Relaxed structures from a DFT study of a vacancy of In next to interstitial H in In2O3 (Ia-3)

They can include metastable forms and reference structures, such as a clean host or a free molecule. Learned potentials proposed many of the starting structures, and made any amorphous part.

A periodic cell (HIn63O96, charge -2), relaxed in HSE06:
160
Lattice="-10.1395 0 10.1395 -10.1395 0 -10.1395 0 -10.1395 -10.1395" pbc="T T T"
In -10.485 -10.134 -17.742
O -8.952 -9.018 -16.772
O -11.705 -8.943 -16.323
In -10.134 -7.598 -15.549
In -7.611 -9.807 -15.206
O -13.643 -8.952 -14.092
O -9.013 -8.569 -14.014
O -11.19 -6.624 -14.002
O -6.258 -9.023 -13.646
In -14.861 -10.125 -12.675
In -12.687 -7.578 -12.685
In -7.601 -7.61 -12.676
In -10.466 -5.068 -12.676
O -11.326 -9.014 -11.714
O -8.926 -6.18 -11.708
O -8.565 -8.941 -11.253
O -14.07 -8.583 -11.322
O -3.963 -8.603 -11.335
O -6.173 -6.644 -11.34
O -11.258 -3.501 -11.327
O -11.675 -6.261 -11.241
In -10.127 -7.61 -10.486
In -12.668 -9.792 -10.146
In -2.546 -9.813 -10.144
In -7.601 -5.42 -10.135
In -12.645 -4.754 -10.119
In -15.231 -7.613 -9.801
In -5.073 -7.616 -9.794
In -10.133 -2.533 -9.795
O -16.79 -8.976 -8.982
O -6.644 -8.936 -9.023
O -9.019 -6.639 -8.953
O -13.635 -6.273 -9.018
O -3.507 -6.27 -9.034
O -8.577 -3.876 -9.036
O -14.079 -3.514 -8.994
O -11.708 -1.196 -9.027
O -11.25 -8.576 -8.945
O -1.125 -8.576 -8.946
O -14.018 -9.026 -8.569
O -3.874 -9.032 -8.577
O -6.259 -6.188 -8.586
O -11.328 -3.95 -8.565
O -8.955 -1.117 -8.574
O -16.394 -6.182 -8.516
In -10.471 -10.135 -7.604
In -5.423 -10.124 -7.587
In -17.745 -7.596 -7.606
In -12.676 -7.611 -7.603
In -7.587 -7.588 -7.575
In -2.543 -7.602 -7.596
In -14.863 -5.072 -7.61
In -9.786 -5.062 -7.595
In -4.719 -5.071 -7.602
In -12.681 -2.529 -7.614
In -7.604 -2.542 -7.601
O -6.254 -3.957 -6.689
O -8.935 -9.02 -6.632
O -11.347 -6.182 -6.643
O -1.2 -6.182 -6.627
O -16.396 -3.944 -6.631
O -14.014 -1.117 -6.64
O -6.158 -8.57 -6.257
O -14.092 -6.639 -6.255
O -3.964 -6.633 -6.283
O -9.021 -3.493 -6.265
O -11.261 -1.565 -6.264
O -11.698 -8.942 -6.186
O -16.33 -8.563 -6.25
O -18.712 -6.258 -6.176
O -8.604 -6.236 -6.222
O -13.647 -3.877 -6.207
O -3.491 -3.865 -6.184
O -6.648 -1.164 -6.225
In -10.118 -7.589 -5.412
In -15.215 -2.526 -5.417
In -5.086 -2.537 -5.412
In -12.679 -5.418 -5.076
In -17.742 -4.72 -5.071
In -12.681 -0.338 -5.064
In -7.575 -9.762 -5.047
In -2.553 -5.415 -5.04
In -7.556 -4.722 -5.014
In -15.214 -7.607 -4.724
In -10.129 -2.536 -4.721
In -5.082 -7.496 -4.649
O -6.79 -6.416 -4.133
O -13.644 -8.947 -3.957
O -16.777 -6.259 -3.954
O -11.737 -3.876 -3.961
O -1.539 -3.859 -3.957
O -6.334 -3.324 -4.003
O -9.038 -8.577 -3.871
O -11.272 -6.642 -3.883
O -16.318 -3.506 -3.874
O -14.102 -1.574 -3.876
O -3.924 -1.56 -3.878
O -8.601 -1.176 -3.947
O -6.257 -9.043 -3.483
O -14.022 -6.191 -3.5
O -3.796 -6.172 -3.501
O -8.998 -3.953 -3.494
O -19.069 -3.947 -3.495
O -11.348 -1.118 -3.502
In -2.505 -2.521 -2.555
In -9.78 -10.12 -2.535
In -12.679 -7.615 -2.534
In -7.575 -7.537 -2.542
In -15.556 -5.072 -2.534
In -10.504 -5.073 -2.536
In -7.581 -2.59 -2.519
In -17.734 -2.527 -2.534
In -12.68 -2.534 -2.538
In -9.793 -0.007 -2.535
In -4.729 -0.021 -2.541
H -4.173 -4.714 -2.23
O -11.354 -9.036 -1.563
O -8.999 -6.179 -1.563
O -14.022 -3.955 -1.569
O -3.821 -4.027 -1.624
O -16.398 -1.119 -1.562
O -6.264 -1.075 -1.561
O -11.27 -3.503 -1.189
O -19.162 -1.577 -1.197
O -9.038 -1.553 -1.19
O -8.602 -8.96 -1.113
O -6.34 -6.797 -1.052
O -11.736 -6.273 -1.117
O -16.775 -3.883 -1.116
O -3.511 -1.258 -1.11
O -13.641 -1.198 -1.114
O -6.752 -3.724 -0.942
In -5.128 -2.578 -0.363
In -10.131 -7.602 -0.343
In -15.211 -2.534 -0.344
In -7.561 -5.407 -0.044
In -12.679 -4.726 0.001
In -7.596 -0.351 -0.003
In -17.749 -0.334 -0.002
In -10.126 -2.547 0.343
O -11.701 -1.193 1.116
O -9.026 -6.642 1.202
O -8.602 -3.895 1.155
O -14.089 -3.502 1.188
O -16.331 -1.576 1.181
O -6.169 -1.547 1.22
O -11.345 -3.957 1.569
O -8.941 -1.114 1.568
In -9.797 -5.079 2.533
In -12.673 -2.535 2.538
In -7.6 -2.538 2.526
In -15.563 0 2.536
O -14.017 -1.113 3.505
O -9.018 -3.499 3.888
O -11.247 -1.56 3.874
O -6.643 -1.194 3.969
In -12.669 -0.34 5.063
In -10.119 -2.52 5.413
O -8.557 -1.189 6.187
O -11.314 -1.098 6.63

A periodic cell (HIn63O96, charge -2), relaxed in DD-r2SCAN (23.2% exact exchange):
160
Lattice="-10.079 0 10.079 -10.079 0 -10.079 0 -10.079 -10.079" pbc="T T T"
In -10.421 -10.074 -17.636
O -8.896 -8.968 -16.672
O -11.635 -8.888 -16.222
In -10.074 -7.553 -15.455
In -7.563 -9.75 -15.115
O -13.561 -8.895 -14.01
O -8.961 -8.518 -13.928
O -11.123 -6.586 -13.915
O -6.222 -8.971 -13.564
In -14.772 -10.063 -12.598
In -7.555 -7.564 -12.6
In -12.612 -7.531 -12.606
In -10.404 -5.037 -12.6
O -11.26 -8.961 -11.643
O -8.871 -6.14 -11.638
O -3.942 -8.551 -11.27
O -13.988 -8.532 -11.254
O -6.133 -6.604 -11.274
O -11.192 -3.48 -11.263
O -8.513 -8.885 -11.183
O -11.606 -6.225 -11.17
In -10.065 -7.564 -10.422
In -2.531 -9.755 -10.084
In -12.59 -9.734 -10.084
In -7.555 -5.386 -10.075
In -12.572 -4.724 -10.06
In -15.138 -7.566 -9.742
In -5.042 -7.571 -9.737
In -10.074 -2.517 -9.738
O -6.605 -8.88 -8.97
O -13.552 -6.238 -8.966
O -3.485 -6.235 -8.982
O -8.525 -3.849 -8.985
O -11.638 -1.19 -8.976
O -16.688 -8.919 -8.931
O -11.178 -8.524 -8.889
O -1.116 -8.525 -8.891
O -8.966 -6.599 -8.897
O -13.996 -3.492 -8.937
O -13.929 -8.975 -8.517
O -3.848 -8.981 -8.526
O -16.299 -6.143 -8.465
O -6.221 -6.148 -8.535
O -11.262 -3.928 -8.515
O -8.898 -1.106 -8.524
In -10.404 -10.074 -7.559
In -17.638 -7.552 -7.56
In -12.598 -7.565 -7.557
In -2.527 -7.557 -7.55
In -14.774 -5.04 -7.565
In -9.728 -5.03 -7.551
In -4.69 -5.041 -7.556
In -12.605 -2.514 -7.568
In -7.558 -2.525 -7.556
In -5.388 -10.064 -7.541
In -7.539 -7.539 -7.528
O -8.877 -8.967 -6.592
O -11.28 -6.141 -6.604
O -1.194 -6.143 -6.587
O -16.299 -3.923 -6.592
O -6.219 -3.936 -6.649
O -13.928 -1.107 -6.599
O -16.229 -8.513 -6.215
O -6.116 -8.517 -6.22
O -14.009 -6.598 -6.221
O -3.941 -6.594 -6.246
O -8.552 -6.197 -6.183
O -13.565 -3.851 -6.166
O -8.97 -3.47 -6.23
O -11.192 -1.555 -6.229
O -6.605 -1.16 -6.185
O -11.625 -8.885 -6.145
O -18.599 -6.224 -6.135
O -3.468 -3.84 -6.145
In -10.056 -7.542 -5.378
In -15.123 -2.51 -5.383
In -5.053 -2.522 -5.38
In -7.529 -9.704 -5.017
In -12.603 -5.384 -5.046
In -2.538 -5.381 -5.01
In -17.636 -4.693 -5.041
In -7.511 -4.692 -4.984
In -12.606 -0.334 -5.034
In -15.123 -7.56 -4.697
In -10.069 -2.52 -4.694
In -5.051 -7.453 -4.62
O -6.751 -6.379 -4.111
O -6.291 -3.304 -3.974
O -13.561 -8.891 -3.937
O -11.202 -6.602 -3.858
O -16.677 -6.223 -3.932
O -11.667 -3.849 -3.94
O -1.53 -3.834 -3.937
O -3.903 -1.55 -3.855
O -8.548 -1.172 -3.925
O -8.987 -8.525 -3.845
O -16.217 -3.484 -3.849
O -14.02 -1.563 -3.85
O -6.223 -8.993 -3.461
O -13.936 -6.15 -3.479
O -3.775 -6.131 -3.479
O -18.953 -3.926 -3.473
O -8.943 -3.931 -3.474
O -11.281 -1.107 -3.48
In -9.723 -10.061 -2.52
In -12.603 -7.569 -2.519
In -7.531 -7.493 -2.527
In -15.461 -5.041 -2.519
In -10.441 -5.042 -2.521
In -7.538 -2.573 -2.503
In -17.628 -2.511 -2.519
In -12.604 -2.518 -2.521
In -2.493 -2.507 -2.542
In -9.735 -0.006 -2.519
In -4.701 -0.02 -2.527
H -4.167 -4.683 -2.214
O -11.288 -8.986 -1.555
O -8.944 -6.14 -1.553
O -3.806 -4.002 -1.614
O -13.935 -3.934 -1.559
O -16.301 -1.11 -1.552
O -6.229 -1.065 -1.553
O -11.199 -3.482 -1.183
O -19.051 -1.568 -1.193
O -8.986 -1.543 -1.185
O -8.549 -8.904 -1.104
O -6.296 -6.756 -1.05
O -11.667 -6.238 -1.108
O -16.674 -3.857 -1.107
O -3.488 -1.251 -1.102
O -13.558 -1.193 -1.103
O -6.713 -3.701 -0.934
In -5.094 -2.562 -0.364
In -10.072 -7.557 -0.341
In -15.119 -2.519 -0.341
In -7.516 -5.376 -0.044
In -12.602 -4.698 0.001
In -17.641 -0.33 -0.003
In -7.549 -0.348 -0.003
In -10.063 -2.533 0.34
O -8.549 -3.872 1.146
O -11.628 -1.188 1.107
O -8.975 -6.604 1.197
O -14.007 -3.481 1.183
O -16.23 -1.566 1.177
O -6.126 -1.538 1.213
O -11.278 -3.937 1.56
O -8.882 -1.105 1.559
In -9.738 -5.049 2.519
In -12.596 -2.519 2.522
In -7.551 -2.524 2.509
In -15.467 0 2.521
O -13.929 -1.103 3.483
O -11.175 -1.55 3.848
O -8.965 -3.478 3.862
O -6.604 -1.188 3.947
In -12.591 -0.336 5.032
In -10.058 -2.505 5.38
O -8.505 -1.184 6.147
O -11.249 -1.089 6.59

A periodic cell (HIn63O96, charge -2), relaxed in r2SCAN:
160
Lattice="-10.1569 0 10.1569 -10.1569 0 -10.1569 0 -10.1569 -10.1569" pbc="T T T"
In -10.503 -10.152 -17.772
O -8.966 -9.036 -16.802
O -11.726 -8.958 -16.349
In -10.152 -7.611 -15.575
In -7.622 -9.825 -15.232
O -13.666 -8.963 -14.118
O -9.029 -8.583 -14.037
O -11.212 -6.637 -14.024
O -6.269 -9.038 -13.668
In -14.886 -10.142 -12.696
In -12.711 -7.588 -12.705
In -7.613 -7.623 -12.698
In -10.485 -5.076 -12.697
O -11.346 -9.029 -11.736
O -8.941 -6.189 -11.73
O -3.971 -8.615 -11.355
O -6.182 -6.656 -11.359
O -8.577 -8.956 -11.271
O -14.096 -8.596 -11.341
O -11.697 -6.272 -11.259
O -11.28 -3.505 -11.348
In -10.143 -7.623 -10.504
In -12.688 -9.808 -10.163
In -2.551 -9.83 -10.161
In -7.613 -5.429 -10.153
In -12.67 -4.76 -10.139
In -15.257 -7.624 -9.819
In -5.081 -7.629 -9.81
In -10.152 -2.537 -9.813
O -8.59 -3.881 -9.053
O -16.819 -8.988 -9.001
O -6.658 -8.95 -9.038
O -11.267 -8.588 -8.959
O -1.126 -8.589 -8.961
O -9.034 -6.652 -8.967
O -13.657 -6.285 -9.034
O -3.511 -6.281 -9.049
O -14.104 -3.518 -9.009
O -11.729 -1.198 -9.044
O -14.04 -9.042 -8.583
O -3.88 -9.048 -8.59
O -6.268 -6.197 -8.598
O -11.349 -3.957 -8.58
O -8.968 -1.117 -8.588
O -16.424 -6.192 -8.532
In -10.487 -10.151 -7.617
In -5.432 -10.142 -7.6
In -17.775 -7.61 -7.619
In -12.697 -7.624 -7.616
In -7.598 -7.599 -7.587
In -2.547 -7.615 -7.608
In -14.888 -5.079 -7.625
In -9.803 -5.069 -7.609
In -4.726 -5.079 -7.614
In -12.703 -2.533 -7.628
In -7.617 -2.545 -7.614
O -11.366 -6.19 -6.656
O -6.267 -3.965 -6.699
O -14.037 -1.117 -6.652
O -8.947 -9.036 -6.644
O -1.202 -6.192 -6.639
O -16.424 -3.952 -6.644
O -16.356 -8.578 -6.263
O -6.164 -8.581 -6.265
O -14.117 -6.651 -6.268
O -3.971 -6.646 -6.291
O -9.037 -3.496 -6.276
O -11.28 -1.569 -6.276
O -11.717 -8.955 -6.195
O -18.742 -6.271 -6.184
O -8.616 -6.243 -6.231
O -13.668 -3.882 -6.216
O -3.495 -3.871 -6.193
O -6.658 -1.169 -6.232
In -10.134 -7.601 -5.42
In -15.24 -2.53 -5.426
In -5.094 -2.542 -5.42
In -7.588 -9.778 -5.055
In -12.7 -5.427 -5.085
In -17.772 -4.728 -5.08
In -12.703 -0.337 -5.073
In -2.56 -5.425 -5.047
In -7.568 -4.729 -5.023
In -15.24 -7.619 -4.733
In -5.091 -7.51 -4.654
In -10.147 -2.54 -4.73
O -6.805 -6.428 -4.141
O -13.665 -8.962 -3.965
O -16.807 -6.27 -3.961
O -11.757 -3.88 -3.969
O -1.543 -3.866 -3.965
O -6.33 -3.342 -3.997
O -8.61 -1.182 -3.953
O -9.054 -8.589 -3.875
O -11.289 -6.655 -3.889
O -16.344 -3.51 -3.881
O -14.126 -1.576 -3.881
O -3.932 -1.564 -3.886
O -6.27 -9.059 -3.485
O -14.044 -6.2 -3.505
O -3.812 -6.172 -3.498
O -19.101 -3.955 -3.499
O -9.01 -3.961 -3.5
O -11.366 -1.118 -3.506
In -2.513 -2.528 -2.561
In -9.797 -10.138 -2.539
In -12.7 -7.628 -2.538
In -7.588 -7.551 -2.544
In -15.582 -5.08 -2.538
In -10.521 -5.081 -2.541
In -7.594 -2.593 -2.525
In -17.764 -2.531 -2.539
In -12.701 -2.538 -2.541
In -9.81 -0.006 -2.539
In -4.736 -0.02 -2.546
H -4.197 -4.722 -2.236
O -11.372 -9.053 -1.567
O -9.011 -6.188 -1.566
O -14.044 -3.963 -1.573
O -3.838 -4.033 -1.629
O -16.426 -1.12 -1.566
O -6.276 -1.076 -1.568
O -11.287 -3.507 -1.192
O -19.196 -1.58 -1.2
O -9.054 -1.557 -1.193
O -8.611 -8.972 -1.115
O -6.335 -6.794 -1.067
O -11.757 -6.284 -1.118
O -16.805 -3.888 -1.117
O -3.515 -1.26 -1.111
O -13.662 -1.201 -1.114
O -6.766 -3.731 -0.945
In -5.135 -2.583 -0.369
In -10.149 -7.615 -0.343
In -15.236 -2.539 -0.344
In -7.573 -5.416 -0.043
In -12.7 -4.734 0.001
In -7.608 -0.352 -0.003
In -17.778 -0.334 -0.002
In -10.141 -2.552 0.344
O -11.72 -1.196 1.117
O -9.042 -6.655 1.205
O -8.613 -3.903 1.157
O -14.114 -3.506 1.191
O -16.357 -1.579 1.185
O -6.176 -1.551 1.22
O -11.364 -3.965 1.573
O -8.953 -1.115 1.572
In -9.814 -5.088 2.538
In -12.694 -2.538 2.542
In -7.61 -2.543 2.529
In -15.587 0 2.54
O -14.039 -1.113 3.51
O -9.033 -3.504 3.893
O -11.263 -1.564 3.879
O -6.656 -1.196 3.976
In -12.689 -0.34 5.071
In -10.136 -2.524 5.423
O -8.57 -1.191 6.197
O -11.335 -1.099 6.643
